Relaxed structures: I4/mcm Mo5Ge3(110) on Fddd TiSi2(010)

3 cells of Mo5Ge3(110) on 5 of TiSi2(010), with [001] along [101]; the film is strained by +0.6% and −2.2% in the plane and +0.8% along its normal. The learned potential PET-MAD placed the film on the substrate, for up to three pairs of terminations. DFT then relaxed up to 6 Å on each side of the interface, with the rest of the substrate held and the rest of the film rigid, and the same atoms of each slab alone.

The interface (36 Ge, 60 Mo, 60 Si and 30 Ti atoms), relaxed in r2SCAN+rVV10:
186
Lattice="-2.3886 4.2541 0 -19.109 -8.5082 0 0 0 40.32" pbc="T T F"
Si -15.536 -6.393 7.395
Si -13.148 -2.139 7.395
Si -8.37 -2.139 7.395
Si -5.982 2.115 7.395
Si -1.204 2.115 7.395
Ti -21.492 -4.256 7.928
Ti -16.715 -4.256 7.928
Ti -11.938 -4.256 7.928
Ti -9.549 -0.002 7.928
Ti -4.772 -0.002 7.928
Si -17.915 -6.378 8.671
Si -15.526 -2.124 8.671
Si -10.749 -2.124 8.671
Si -5.972 -2.124 8.671
Si -3.583 2.13 8.671
Si -19.107 -4.254 9.074
Si -14.33 -4.254 9.074
Si -9.552 -4.254 9.074
Si -7.164 0 9.074
Si -2.387 0 9.074
Ti -15.528 -6.38 10.002
Ti -13.14 -2.126 10.002
Ti -8.362 -2.126 10.002
Ti -5.974 2.128 10.002
Ti -1.197 2.128 10.002
Si -16.721 -4.253 10.685
Si -11.944 -4.253 10.685
Si -9.555 0.001 10.685
Si -4.778 0.001 10.685
Si -0.001 0.001 10.685
Si -17.918 -6.382 11.242
Si -15.53 -2.128 11.242
Si -10.752 -2.128 11.242
Si -5.975 -2.128 11.242
Si -3.587 2.126 11.242
Ti -19.109 -4.253 11.975
Ti -14.331 -4.253 11.975
Ti -9.554 -4.253 11.975
Ti -7.166 0.001 11.975
Ti -2.388 0.001 11.975
Si -15.526 -6.381 12.7
Si -13.137 -2.127 12.7
Si -8.36 -2.127 12.7
Si -5.972 2.127 12.7
Si -1.194 2.127 12.7
Si -16.72 -4.254 13.321
Si -11.943 -4.254 13.321
Si -9.555 0 13.321
Si -4.777 0 13.321
Si 0 0 13.321
Ti -10.745 -2.11 14.03
Ti -5.969 -2.119 14.048
Ti -3.573 2.094 14.022
Ti -17.909 -6.39 14.1
Ti -15.552 -2.105 14.071
Si -2.368 -0.025 14.635
Si -9.526 -4.218 14.713
Si -19.09 -4.255 14.841
Si -14.386 -4.249 14.775
Si -7.181 0.001 14.794
Si -13.171 -2.085 15.26
Si -20.277 -6.42 15.352
Si -15.543 -6.369 15.439
Si -8.341 -2.088 15.421
Si -5.965 2.065 15.378
Ti -11.967 -4.188 16.001
Ti -2.368 4.204 16.102
Ti -4.791 -0.094 16.154
Ti -9.531 0.062 16.213
Ti -16.72 -4.225 16.26
Si -15.555 -2.052 16.801
Si -10.8 -2.026 16.787
Si -3.437 1.941 16.811
Si -17.927 -6.365 16.86
Si -2.34 -0.256 17.069
Si -9.55 -4.127 17.189
Si -7.211 0.005 17.268
Si -14.239 -4.164 17.526
Si -19.366 -4.225 17.781
Si -5.934 -1.994 17.751
Ti -13.165 -1.937 17.903
Ti -1.106 1.752 18.115
Ti -5.73 1.897 18.154
Ti -15.542 -6.2 18.305
Ti -8.582 -2.051 18.29
Si -11.691 -3.817 18.45
Si -16.315 -3.806 19.061
Si -10.24 -0.158 19.076
Si -3.334 1.476 19.248
Si -1.98 -0.572 19.339
Mo -20.995 -4.899 20.049
Ge -18.604 -6.439 20.103
Mo -13.959 -3.843 20.142
Mo -4.537 -0.773 20.06
Ge -6.866 0.542 20.074
Ge -13.911 -1.09 20.233
Mo -18.659 -3.652 20.258
Mo -6.793 -2.254 20.259
Mo -11.438 -2.194 20.284
Mo -16.571 -5.302 21.129
Mo -9.449 -3.823 21.126
Mo -16.087 -2.11 21.086
Mo -8.849 -0.685 21.143
Mo -1.709 0.939 21.275
Mo -4.78 1.913 21.263
Mo -18.094 -7.492 22.549
Mo -19.293 -5.38 22.532
Mo -12.108 -4.069 22.532
Ge -3.626 -0.272 22.526
Mo -7.413 1.685 22.529
Ge -2.826 3.058 22.521
Ge -14.749 -4.162 22.563
Ge -17.846 -3.168 22.634
Ge -7.629 -2.752 22.616
Mo -13.296 -1.942 22.59
Ge -10.676 -1.758 22.628
Mo -6.237 -0.444 22.553
Mo -16.62 -5.247 23.933
Mo -9.482 -3.859 23.922
Mo -15.985 -2.046 23.917
Mo -1.709 0.841 23.92
Mo -4.713 1.892 23.905
Mo -8.836 -0.615 23.957
Ge -18.727 -6.45 24.898
Ge -11.549 -5.068 24.917
Ge -6.777 0.645 24.903
Mo -18.775 -3.669 25.004
Mo -13.9 -3.632 24.988
Mo -11.588 -2.275 24.992
Mo -6.727 -2.17 24.993
Mo -4.423 -0.802 24.955
Mo -1.986 3.492 24.953
Ge -15.139 -5.764 26.049
Ge -10.361 -0.092 26.049
Ge -3.196 1.326 26.049
Ge -16.333 -3.637 26.06
Ge -9.167 -2.219 26.06
Ge -2.001 -0.801 26.06
Mo -17.569 -5.789 27.125
Mo -10.403 -4.371 27.125
Mo -15.096 -1.486 27.125
Mo -7.93 -0.068 27.125
Mo -5.626 1.301 27.125
Mo -0.764 1.351 27.125
Ge -19.913 -4.344 27.2
Ge -12.748 -2.926 27.2
Ge -5.582 -1.508 27.2
Mo -14.817 -4.154 28.167
Mo -17.845 -3.117 28.171
Mo -7.651 -2.736 28.167
Mo -10.68 -1.699 28.171
Mo -3.514 -0.281 28.171
Mo -2.874 2.937 28.167
Ge -16.686 -5.265 29.531
Ge -9.52 -3.847 29.531
Ge -15.972 -2.006 29.529
Ge -8.806 -0.588 29.529
Ge -1.64 0.83 29.529
Ge -4.743 1.825 29.531
Mo -18.113 -7.542 29.552
Mo -19.327 -5.401 29.551
Mo -12.161 -3.983 29.551
Mo -13.336 -1.869 29.552
Mo -6.17 -0.451 29.552
Mo -7.384 1.689 29.551
Mo -14.777 -4.133 30.904
Mo -17.876 -3.139 30.9
Mo -7.612 -2.715 30.904
Mo -10.71 -1.721 30.9
Mo -3.545 -0.303 30.9
Mo -2.834 2.957 30.904
Mo -17.53 -5.776 31.883
Mo -10.364 -4.358 31.883
Mo -15.119 -1.503 31.882
Mo -7.953 -0.085 31.882
Mo -5.587 1.314 31.883
Mo -0.787 1.333 31.882
Ge -19.907 -4.348 32.05
Ge -12.742 -2.93 32.05
Ge -5.576 -1.512 32.05
Ge -15.126 -5.763 33.037
Ge -16.331 -3.64 33.002
Ge -9.165 -2.222 33.002
Ge -1.999 -0.804 33.002
Ge -10.349 -0.09 33.037
Ge -3.183 1.328 33.037

The strained slab of I4/mcm Mo5Ge3(110) alone (36 Ge and 60 Mo atoms), relaxed in r2SCAN+rVV10:
96
Lattice="-2.3886 4.2541 0 -19.109 -8.5082 0 0 0 26.88" pbc="T T F"
Ge -18.697 -6.479 6.817
Ge -11.524 -5.056 6.818
Ge -6.753 0.612 6.82
Mo -20.954 -4.961 7.215
Mo -18.833 -3.745 7.216
Mo -13.778 -3.537 7.216
Mo -11.657 -2.32 7.215
Mo -6.621 -2.125 7.215
Mo -4.5 -0.908 7.217
Mo -16.634 -5.279 8.146
Mo -9.462 -3.857 8.144
Mo -15.977 -2.002 8.146
Mo -8.817 -0.587 8.144
Mo -1.65 0.832 8.145
Mo -4.687 1.813 8.145
Mo -18.105 -7.529 9.427
Mo -19.285 -5.426 9.427
Mo -12.117 -4.007 9.427
Mo -13.327 -1.855 9.427
Mo -6.162 -0.438 9.427
Mo -7.341 1.664 9.427
Ge -14.758 -4.12 9.46
Ge -17.853 -3.161 9.459
Ge -7.591 -2.702 9.464
Ge -10.688 -1.743 9.464
Ge -3.523 -0.325 9.461
Ge -2.814 2.97 9.463
Mo -16.623 -5.256 10.777
Mo -9.458 -3.838 10.779
Mo -15.989 -2.026 10.778
Mo -8.822 -0.607 10.78
Mo -1.657 0.81 10.78
Mo -4.681 1.834 10.777
Ge -18.695 -6.477 11.799
Ge -11.529 -5.059 11.799
Ge -6.752 0.613 11.799
Mo -21.048 -5.027 11.862
Mo -18.731 -3.673 11.858
Mo -13.882 -3.609 11.86
Mo -11.566 -2.255 11.861
Mo -6.716 -2.191 11.863
Mo -4.4 -0.837 11.86
Ge -15.113 -5.768 12.935
Ge -16.307 -3.641 12.946
Ge -9.142 -2.223 12.946
Ge -1.976 -0.805 12.946
Ge -10.336 -0.096 12.935
Ge -3.17 1.322 12.935
Mo -19.848 -7.162 14.011
Mo -17.543 -5.794 14.011
Mo -10.377 -4.376 14.011
Mo -15.07 -1.49 14.011
Mo -7.905 -0.072 14.011
Mo -5.6 1.296 14.011
Ge -19.888 -4.349 14.087
Ge -12.722 -2.931 14.087
Ge -5.556 -1.513 14.087
Mo -14.791 -4.158 15.053
Mo -17.82 -3.122 15.057
Mo -7.625 -2.74 15.053
Mo -10.654 -1.704 15.057
Mo -3.488 -0.286 15.057
Mo -2.848 2.932 15.053
Mo -18.087 -7.546 16.438
Mo -19.302 -5.405 16.437
Ge -16.66 -5.27 16.417
Mo -12.136 -3.987 16.437
Ge -9.495 -3.852 16.417
Ge -15.947 -2.011 16.416
Mo -13.31 -1.874 16.438
Ge -8.781 -0.593 16.416
Mo -6.144 -0.456 16.438
Ge -1.615 0.825 16.416
Mo -7.359 1.685 16.437
Ge -4.717 1.82 16.417
Mo -14.752 -4.138 17.79
Mo -17.851 -3.143 17.786
Mo -7.586 -2.72 17.79
Mo -10.685 -1.725 17.786
Mo -3.519 -0.307 17.786
Mo -2.809 2.952 17.79
Mo -17.505 -5.781 18.769
Mo -10.339 -4.363 18.769
Mo -15.094 -1.507 18.768
Mo -7.928 -0.089 18.768
Mo -5.562 1.309 18.769
Mo -0.762 1.329 18.768
Ge -19.882 -4.353 18.936
Ge -12.716 -2.934 18.936
Ge -5.55 -1.516 18.936
Ge -15.101 -5.767 19.923
Ge -16.305 -3.645 19.888
Ge -9.139 -2.227 19.888
Ge -1.974 -0.808 19.888
Ge -10.323 -0.095 19.923
Ge -3.158 1.323 19.923

The interface (36 Ge, 60 Mo, 60 Si and 30 Ti atoms), relaxed in r2SCAN+rVV10:
186
Lattice="-2.3886 4.2541 0 -19.109 -8.5082 0 0 0 40.32" pbc="T T F"
Si -15.536 -6.393 7.238
Si -13.148 -2.139 7.238
Si -8.37 -2.139 7.238
Si -5.982 2.115 7.238
Si -1.204 2.115 7.238
Ti -21.492 -4.256 7.772
Ti -16.715 -4.256 7.772
Ti -11.938 -4.256 7.772
Ti -9.549 -0.002 7.772
Ti -4.772 -0.002 7.772
Si -17.915 -6.378 8.514
Si -15.526 -2.124 8.514
Si -10.749 -2.124 8.514
Si -5.972 -2.124 8.514
Si -3.583 2.13 8.514
Si -19.107 -4.254 8.918
Si -14.33 -4.254 8.918
Si -9.552 -4.254 8.918
Si -7.164 0 8.918
Si -2.387 0 8.918
Ti -15.528 -6.38 9.846
Ti -13.14 -2.126 9.846
Ti -8.362 -2.126 9.846
Ti -5.974 2.128 9.846
Ti -1.197 2.128 9.846
Si -16.721 -4.253 10.529
Si -11.944 -4.253 10.529
Si -9.555 0.001 10.529
Si -4.778 0.001 10.529
Si -0.001 0.001 10.529
Si -17.918 -6.382 11.086
Si -15.53 -2.128 11.086
Si -10.752 -2.128 11.086
Si -5.975 -2.128 11.086
Si -3.587 2.126 11.086
Ti -19.109 -4.253 11.819
Ti -14.331 -4.253 11.819
Ti -9.554 -4.253 11.819
Ti -7.166 0.001 11.819
Ti -2.388 0.001 11.819
Si -15.526 -6.381 12.543
Si -13.137 -2.127 12.543
Si -8.36 -2.127 12.543
Si -5.972 2.127 12.543
Si -1.194 2.127 12.543
Si -16.72 -4.254 13.165
Si -11.943 -4.254 13.165
Si -9.555 0 13.165
Si -4.777 0 13.165
Si 0 0 13.165
Ti -10.737 -2.14 13.845
Ti -15.532 -2.12 13.877
Ti -5.963 -2.137 13.918
Ti -3.582 2.133 13.897
Ti -17.932 -6.367 13.956
Si -11.912 -0.012 14.476
Si -14.364 -4.263 14.599
Si -19.133 -4.234 14.647
Si -7.151 0.001 14.624
Si -2.369 0.014 14.606
Si -13.145 -2.141 15.102
Si -15.555 -6.367 15.22
Si -8.335 -2.135 15.173
Si -5.961 2.132 15.214
Si -20.317 -6.338 15.266
Ti -11.968 -4.278 15.943
Ti -16.729 -4.217 15.978
Ti -9.546 -0.012 15.953
Ti -4.781 -0.018 15.973
Ti -19.11 -8.449 16.055
Si -10.711 -2.187 16.479
Si -15.555 -2.113 16.617
Si -3.594 2.155 16.608
Si -5.968 -2.161 16.736
Si -17.941 -6.313 16.759
Si -9.641 -4.231 16.923
Si -14.328 -4.225 17.217
Si -7.216 -0.037 17.212
Si -2.381 0.087 17.321
Si -19.126 -4.179 17.467
Ti -12.988 -2.146 17.739
Ti -15.528 -6.277 17.983
Ti -8.437 -2.29 17.964
Ti -5.926 2.134 18.005
Ti -20.327 -6.277 18.131
Si -16.821 -4.138 18.534
Si -10.694 -0.944 18.496
Si -4.67 0.012 18.522
Si -12.003 -4.375 18.698
Si -3.509 2.378 18.983
Ge -18.991 -8.212 19.124
Ge -14.551 -2.607 19.528
Ge -7.189 -0.885 19.578
Mo -2.534 0.122 20.178
Mo -19.048 -4.154 20.301
Ge -16.713 -5.657 20.376
Ge -9.572 -3.852 20.433
Mo -11.98 -2.525 20.414
Mo -16.799 -2.647 20.596
Mo -4.888 -1.272 20.605
Mo -9.576 -1.096 20.614
Ge -5.046 1.563 20.582
Mo -18.874 -6.697 21.302
Mo -11.685 -5.136 21.447
Mo -2.722 2.834 21.382
Mo -7.475 -2.77 21.546
Mo -14.66 -4.288 21.601
Mo -7.034 0.494 21.66
Ge -1.617 0.683 22.71
Ge -19.982 -4.517 22.766
Mo -17.369 -4.429 22.816
Ge -12.818 -3.016 22.841
Mo -16.2 -6.554 22.851
Mo -10.219 -2.91 22.863
Ge -15.915 -2.134 22.905
Mo -11.425 -0.765 22.86
Mo -4.231 0.593 22.874
Mo -5.433 2.73 22.894
Ge -5.704 -1.601 22.968
Ge -8.809 -0.694 22.971
Mo -18.884 -6.687 24.141
Mo -2.746 2.878 24.127
Mo -14.697 -4.221 24.182
Mo -7.57 -2.786 24.234
Mo -14.075 -0.958 24.2
Mo -6.932 0.452 24.274
Ge -16.791 -5.431 25.212
Ge -9.626 -4.013 25.212
Ge -4.848 1.659 25.212
Mo -19.136 -3.988 25.286
Mo -16.831 -2.621 25.285
Mo -11.97 -2.57 25.286
Mo -9.665 -1.203 25.285
Mo -4.804 -1.152 25.286
Mo -2.5 0.215 25.285
Ge -20.375 -6.14 26.35
Ge -13.209 -4.722 26.35
Ge -8.432 0.95 26.35
Ge -19.181 -8.267 26.36
Ge -14.403 -2.595 26.36
Ge -7.238 -1.177 26.36
Mo -17.944 -6.116 27.425
Mo -15.639 -4.748 27.426
Mo -10.778 -4.698 27.425
Mo -8.474 -3.33 27.426
Mo -6.001 0.974 27.425
Mo -3.696 2.342 27.426
Ge -17.984 -3.303 27.501
Ge -10.818 -1.885 27.501
Ge -3.652 -0.467 27.501
Mo -20.059 -4.527 28.476
Mo -12.893 -3.109 28.476
Mo -15.911 -2.079 28.482
Mo -5.727 -1.691 28.476
Mo -8.745 -0.661 28.482
Mo -1.579 0.757 28.482
Ge -18.838 -6.595 29.809
Ge -11.672 -5.177 29.809
Ge -14.74 -4.263 29.809
Ge -7.574 -2.845 29.809
Ge -6.895 0.495 29.809
Ge -2.797 2.827 29.809
Mo -16.176 -6.503 29.868
Mo -17.407 -4.359 29.865
Mo -10.241 -2.941 29.865
Mo -11.399 -0.831 29.868
Mo -4.233 0.587 29.868
Mo -5.464 2.731 29.865
Mo -20.095 -4.428 31.214
Mo -12.93 -3.01 31.214
Mo -15.868 -2.177 31.207
Mo -5.764 -1.593 31.214
Mo -8.702 -0.759 31.207
Mo -1.536 0.659 31.207
Mo -17.983 -6.115 32.13
Mo -15.579 -4.759 32.131
Mo -10.817 -4.697 32.13
Mo -8.413 -3.341 32.131
Mo -6.04 0.976 32.13
Mo -3.635 2.331 32.131
Ge -17.976 -3.311 32.385
Ge -10.81 -1.893 32.385
Ge -3.644 -0.474 32.385
Ge -20.363 -6.141 33.169
Ge -13.198 -4.723 33.169
Ge -8.42 0.949 33.169

The strained slab of I4/mcm Mo5Ge3(110) alone (36 Ge and 60 Mo atoms), relaxed in r2SCAN+rVV10:
96
Lattice="-2.3886 4.2541 0 -19.109 -8.5082 0 0 0 26.88" pbc="T T F"
Ge -19.182 -8.245 6.631
Ge -14.405 -2.573 6.631
Ge -7.239 -1.155 6.631
Ge -16.793 -5.41 7.388
Ge -9.627 -3.992 7.388
Ge -4.85 1.68 7.388
Mo -19.185 -3.96 7.677
Mo -16.791 -2.606 7.677
Mo -12.019 -2.543 7.677
Mo -9.625 -1.188 7.677
Mo -4.853 -1.125 7.677
Mo -2.459 0.23 7.677
Mo -18.942 -6.532 8.589
Mo -11.777 -5.114 8.589
Mo -14.645 -4.286 8.59
Mo -7.479 -2.868 8.59
Mo -6.999 0.559 8.589
Mo -2.702 2.804 8.59
Mo -16.218 -6.462 9.92
Mo -17.371 -4.356 9.919
Mo -10.205 -2.938 9.919
Mo -11.441 -0.79 9.92
Mo -4.275 0.628 9.92
Mo -5.428 2.734 9.919
Ge -20.031 -4.436 9.985
Ge -12.865 -3.017 9.985
Ge -15.946 -2.129 9.984
Ge -5.699 -1.599 9.985
Ge -8.78 -0.711 9.984
Ge -1.614 0.707 9.984
Mo -18.869 -6.614 11.283
Mo -11.703 -5.196 11.283
Mo -14.72 -4.206 11.282
Mo -7.554 -2.788 11.282
Mo -6.926 0.476 11.283
Mo -2.777 2.885 11.282
Ge -16.796 -5.409 12.297
Ge -9.63 -3.991 12.297
Ge -4.853 1.682 12.297
Mo -19.14 -3.966 12.371
Mo -16.836 -2.599 12.37
Mo -11.975 -2.548 12.371
Mo -9.67 -1.181 12.37
Mo -4.809 -1.13 12.371
Mo -2.504 0.237 12.37
Ge -19.185 -8.245 13.445
Ge -20.38 -6.118 13.435
Ge -13.214 -4.7 13.435
Ge -14.408 -2.573 13.445
Ge -7.242 -1.155 13.445
Ge -8.437 0.972 13.435
Mo -17.948 -6.094 14.51
Mo -15.644 -4.725 14.511
Mo -10.782 -4.676 14.51
Mo -8.478 -3.307 14.511
Mo -6.005 0.996 14.51
Mo -3.701 2.365 14.511
Ge -17.989 -3.28 14.586
Ge -10.823 -1.862 14.586
Ge -3.657 -0.444 14.586
Mo -20.064 -4.505 15.561
Mo -12.898 -3.087 15.561
Mo -15.915 -2.056 15.567
Mo -5.732 -1.669 15.561
Mo -8.749 -0.638 15.567
Mo -1.584 0.78 15.567
Ge -18.842 -6.573 16.894
Ge -11.677 -5.155 16.894
Ge -14.745 -4.24 16.894
Ge -7.579 -2.822 16.894
Ge -6.899 0.517 16.894
Ge -2.802 2.85 16.894
Mo -16.18 -6.481 16.953
Mo -17.412 -4.337 16.95
Mo -10.246 -2.919 16.95
Mo -11.403 -0.808 16.953
Mo -4.237 0.61 16.953
Mo -5.468 2.753 16.95
Mo -20.1 -4.406 18.299
Mo -12.934 -2.988 18.299
Mo -15.872 -2.155 18.292
Mo -5.768 -1.57 18.299
Mo -8.707 -0.737 18.292
Mo -1.541 0.681 18.292
Mo -17.987 -6.092 19.215
Mo -15.583 -4.737 19.216
Mo -10.821 -4.674 19.215
Mo -8.417 -3.318 19.216
Mo -6.044 0.998 19.215
Mo -3.64 2.354 19.216
Ge -17.98 -3.288 19.47
Ge -10.815 -1.87 19.47
Ge -3.649 -0.452 19.47
Ge -20.368 -6.119 20.254
Ge -13.202 -4.701 20.254
Ge -8.425 0.971 20.254

The interface (36 Ge, 60 Mo, 60 Si and 30 Ti atoms), relaxed in r2SCAN+rVV10:
186
Lattice="-2.3886 4.2541 0 -19.109 -8.5082 0 0 0 38.4" pbc="T T F"
Si -15.536 -6.393 6.523
Si -13.148 -2.139 6.523
Si -8.37 -2.139 6.523
Si -5.982 2.115 6.523
Si -1.204 2.115 6.523
Ti -21.492 -4.256 7.057
Ti -16.715 -4.256 7.057
Ti -11.938 -4.256 7.057
Ti -9.549 -0.002 7.057
Ti -4.772 -0.002 7.057
Si -17.915 -6.378 7.799
Si -15.526 -2.124 7.799
Si -10.749 -2.124 7.799
Si -5.972 -2.124 7.799
Si -3.583 2.13 7.799
Si -19.107 -4.254 8.203
Si -14.33 -4.254 8.203
Si -9.552 -4.254 8.203
Si -7.164 0 8.203
Si -2.387 0 8.203
Ti -15.528 -6.38 9.13
Ti -13.14 -2.126 9.13
Ti -8.362 -2.126 9.13
Ti -5.974 2.128 9.13
Ti -1.197 2.128 9.13
Si -16.721 -4.253 9.813
Si -11.944 -4.253 9.813
Si -9.555 0.001 9.813
Si -4.778 0.001 9.813
Si -0.001 0.001 9.813
Si -17.918 -6.382 10.371
Si -15.53 -2.128 10.371
Si -10.752 -2.128 10.371
Si -5.975 -2.128 10.371
Si -3.587 2.126 10.371
Ti -19.109 -4.253 11.104
Ti -14.331 -4.253 11.104
Ti -9.554 -4.253 11.104
Ti -7.166 0.001 11.104
Ti -2.388 0.001 11.104
Si -15.526 -6.381 11.828
Si -13.137 -2.127 11.828
Si -8.36 -2.127 11.828
Si -5.972 2.127 11.828
Si -1.194 2.127 11.828
Si -16.72 -4.254 12.45
Si -11.943 -4.254 12.45
Si -9.555 0 12.45
Si -4.777 0 12.45
Si 0 0 12.45
Ti -5.963 -2.111 13.145
Ti -17.942 -6.372 13.167
Ti -15.517 -2.153 13.233
Ti -10.739 -2.13 13.217
Ti -3.605 2.152 13.218
Si -19.152 -4.251 13.764
Si -7.151 0.018 13.757
Si -14.314 -4.271 13.891
Si -2.41 0.03 13.888
Si -11.932 -0.01 13.971
Si -15.544 -6.41 14.449
Si -8.333 -2.096 14.456
Si -1.264 2.143 14.508
Si -5.968 2.187 14.494
Si -13.099 -2.18 14.559
Ti -0.101 -0.012 15.224
Ti -4.733 0.097 15.215
Ti -16.782 -4.303 15.262
Ti -9.496 0.055 15.251
Ti -11.898 -4.328 15.41
Si -18.056 -6.4 15.888
Si -5.926 -1.997 15.886
Si -10.625 -2.109 16.01
Si -15.57 -2.232 16.067
Si -19.243 -4.33 16.201
Si -7.086 0.208 16.158
Si -3.643 2.197 16.224
Si -14.404 -4.372 16.494
Si -2.437 0.078 16.452
Si -11.858 -0.017 16.582
Ti -15.75 -6.49 17.15
Ti -8.196 -1.922 17.168
Ti -12.887 -2.479 17.334
Ti -6.059 2.19 17.549
Ti -20.358 -6.266 17.551
Si -18.136 -7.681 17.946
Si -17.667 -4.914 17.949
Si -8.625 0.692 17.919
Si -11.766 -4.862 18.031
Si -5.898 -0.658 17.963
Ge -15.193 -4.537 18.931
Ge -3.691 2.304 18.907
Ge -9.948 -1.348 19.012
Ge -2.51 0.174 18.951
Ge -8.624 -3.358 19.166
Ge -16.81 -2.614 19.195
Mo -19.19 -8.28 20.022
Ge -19.303 -5.427 20.001
Mo -4.951 0.165 20.024
Ge -7.28 1.638 19.997
Mo -16.858 -6.653 20.099
Ge -12.186 -3.771 20.063
Mo -14.462 -2.378 20.141
Mo -7.409 -1.171 20.148
Mo -12.23 -1.103 20.151
Mo -17.218 -4.219 21.177
Mo -9.36 0.445 21.16
Mo -2.243 1.833 21.178
Mo -5.207 2.88 21.183
Mo -14.158 -5.11 21.252
Mo -10.105 -2.732 21.264
Mo -18.672 -6.448 22.46
Ge -16.053 -6.335 22.531
Mo -11.538 -4.986 22.517
Mo -19.842 -4.332 22.455
Ge -15.345 -3.007 22.529
Mo -12.727 -2.864 22.532
Mo -5.536 -1.536 22.456
Ge -11.288 -0.624 22.538
Ge -0.946 -0.211 22.483
Mo -6.746 0.61 22.467
Ge -4.134 0.71 22.481
Ge -8.148 -1.648 22.552
Mo -2.241 1.869 23.832
Mo -5.241 2.911 23.828
Mo -14.198 -5.185 23.904
Mo -17.199 -4.159 23.881
Mo -10.04 -2.724 23.911
Mo -9.399 0.464 23.89
Mo -19.232 -8.199 24.932
Mo -16.927 -6.832 24.93
Ge -19.276 -5.388 24.858
Ge -12.11 -3.97 24.858
Mo -14.455 -2.527 24.932
Mo -12.15 -1.16 24.93
Mo -7.289 -1.109 24.932
Mo -4.984 0.258 24.93
Ge -7.333 1.702 24.858
Ge -15.694 -4.679 25.995
Ge -8.528 -3.261 25.995
Ge -16.888 -2.552 26.006
Ge -9.722 -1.134 26.006
Ge -2.556 0.284 26.006
Ge -3.751 2.411 25.995
Ge -18.08 -7.511 27.127
Mo -20.425 -6.07 27.082
Mo -18.126 -4.708 27.081
Mo -13.259 -4.652 27.082
Mo -10.96 -3.29 27.081
Ge -13.303 -1.839 27.127
Ge -6.137 -0.421 27.127
Mo -8.482 1.021 27.082
Mo -6.183 2.382 27.081
Mo -16.015 -6.298 28.135
Mo -15.367 -3.058 28.13
Mo -8.201 -1.64 28.13
Mo -11.238 -0.626 28.135
Mo -1.035 -0.222 28.13
Mo -4.072 0.792 28.135
Mo -18.673 -6.46 29.506
Ge -14.163 -5.163 29.471
Mo -11.507 -5.042 29.506
Mo -19.879 -4.314 29.503
Ge -17.218 -4.19 29.47
Mo -12.713 -2.896 29.503
Ge -10.052 -2.772 29.47
Mo -5.547 -1.478 29.503
Ge -9.385 0.509 29.471
Mo -6.73 0.63 29.506
Ge -2.22 1.927 29.471
Ge -5.274 2.9 29.47
Mo -16.054 -6.351 30.804
Mo -15.319 -3.007 30.806
Mo -8.153 -1.589 30.806
Mo -11.277 -0.679 30.804
Mo -0.987 -0.171 30.806
Mo -4.111 0.739 30.804
Mo -20.335 -5.998 31.695
Mo -18.206 -4.788 31.689
Mo -13.169 -4.58 31.695
Mo -11.04 -3.37 31.689
Mo -8.392 1.093 31.695
Mo -6.263 2.302 31.689
Ge -18.072 -7.52 31.982
Ge -13.295 -1.848 31.982
Ge -6.129 -0.43 31.982

The strained slab of I4/mcm Mo5Ge3(110) alone (36 Ge and 60 Mo atoms), relaxed in r2SCAN+rVV10:
96
Lattice="-2.3886 4.2541 0 -19.109 -8.5082 0 0 0 26.88" pbc="T T F"
Ge -15.726 -4.64 7.016
Ge -8.56 -3.222 7.016
Ge -16.919 -2.511 7.007
Ge -9.753 -1.093 7.007
Ge -2.587 0.325 7.006
Ge -3.783 2.45 7.017
Ge -19.308 -5.349 7.899
Ge -12.142 -3.931 7.899
Ge -7.365 1.741 7.899
Mo -19.261 -8.159 8.125
Mo -16.967 -6.793 8.124
Mo -14.484 -2.487 8.125
Mo -12.189 -1.12 8.124
Mo -7.318 -1.069 8.125
Mo -5.023 0.297 8.124
Mo -14.181 -5.136 9.133
Mo -17.271 -4.142 9.132
Mo -10.105 -2.723 9.132
Mo -2.939 -1.305 9.132
Mo -9.404 0.536 9.133
Mo -2.238 1.954 9.133
Mo -18.721 -6.398 10.425
Mo -11.556 -4.979 10.425
Mo -19.896 -4.299 10.425
Mo -12.73 -2.881 10.425
Mo -5.565 -1.463 10.425
Mo -6.778 0.693 10.425
Ge -16.097 -6.285 10.467
Ge -15.354 -2.994 10.467
Ge -8.189 -1.576 10.468
Ge -11.32 -0.613 10.467
Ge -1.023 -0.158 10.468
Ge -4.154 0.806 10.467
Mo -14.218 -5.161 11.807
Mo -17.234 -4.118 11.805
Mo -10.068 -2.7 11.805
Mo -2.903 -1.282 11.805
Mo -9.441 0.511 11.807
Mo -2.275 1.929 11.807
Ge -19.311 -5.348 12.799
Ge -12.145 -3.929 12.799
Ge -7.367 1.743 12.799
Mo -19.266 -8.159 12.873
Mo -16.962 -6.792 12.872
Mo -14.489 -2.487 12.873
Mo -12.184 -1.12 12.872
Mo -7.323 -1.069 12.873
Mo -5.019 0.298 12.872
Ge -15.728 -4.639 13.937
Ge -8.562 -3.221 13.937
Ge -16.922 -2.512 13.947
Ge -9.757 -1.094 13.947
Ge -2.591 0.324 13.947
Ge -3.785 2.451 13.937
Mo -20.459 -6.029 15.023
Mo -18.16 -4.668 15.022
Mo -13.294 -4.611 15.023
Mo -10.994 -3.25 15.022
Mo -8.516 1.061 15.023
Mo -6.217 2.422 15.022
Ge -18.115 -7.471 15.068
Ge -13.338 -1.799 15.068
Ge -6.172 -0.381 15.068
Mo -16.049 -6.258 16.077
Mo -15.401 -3.018 16.071
Mo -8.235 -1.6 16.071
Mo -11.272 -0.586 16.077
Mo -1.07 -0.182 16.071
Mo -4.106 0.833 16.077
Mo -18.707 -6.42 17.447
Ge -14.197 -5.123 17.412
Mo -11.541 -5.001 17.447
Mo -19.913 -4.274 17.444
Ge -17.252 -4.15 17.411
Mo -12.747 -2.856 17.444
Ge -10.086 -2.732 17.411
Mo -5.581 -1.438 17.444
Ge -9.42 0.549 17.412
Mo -6.764 0.671 17.447
Ge -2.254 1.967 17.412
Ge -5.309 2.94 17.411
Mo -16.089 -6.311 18.745
Mo -15.353 -2.967 18.748
Mo -8.187 -1.549 18.748
Mo -11.312 -0.638 18.745
Mo -1.021 -0.131 18.748
Mo -4.146 0.78 18.745
Mo -20.369 -5.957 19.637
Mo -18.241 -4.748 19.63
Mo -13.203 -4.539 19.637
Mo -11.075 -3.33 19.63
Mo -8.426 1.133 19.637
Mo -6.297 2.342 19.63
Ge -18.106 -7.48 19.924
Ge -13.329 -1.807 19.924
Ge -6.163 -0.389 19.924
